Relaxed crystal structures

Cs6GaSb3 (P21/m), relaxed in r2SCAN:
{"group": "P2_1/m", "cell": {"a": 10.983, "b": 6.53, "c": 12.846, "beta": 101.16}, "sites": [["Cs", "2e", 0.0435, 0.25, 0.0783], ["Cs", "2e", 0.0549, 0.25, 0.4491], ["Cs", "2e", 0.3659, 0.25, 0.979], ["Cs", "2e", 0.3768, 0.25, 0.3248], ["Cs", "2e", 0.4059, 0.25, 0.6329], ["Cs", "2e", 0.7491, 0.25, 0.2205], ["Ga", "2e", 0.8234, 0.25, 0.7205], ["Sb", "2e", 0.0665, 0.25, 0.7679], ["Sb", "2e", 0.6895, 0.25, 0.8745], ["Sb", "2e", 0.7138, 0.25, 0.5189]]}

Ho3Au3Sb4 (I-43d), relaxed in r2SCAN:
{"group": "I-43d", "cell": {"a": 9.854}, "sites": [["Ho", "12a", 0.375, 0, 0.25], ["Au", "12b", 0.875, 0, 0.25], ["Sb", "16c", 0.0878, 0.0878, 0.0878]]}
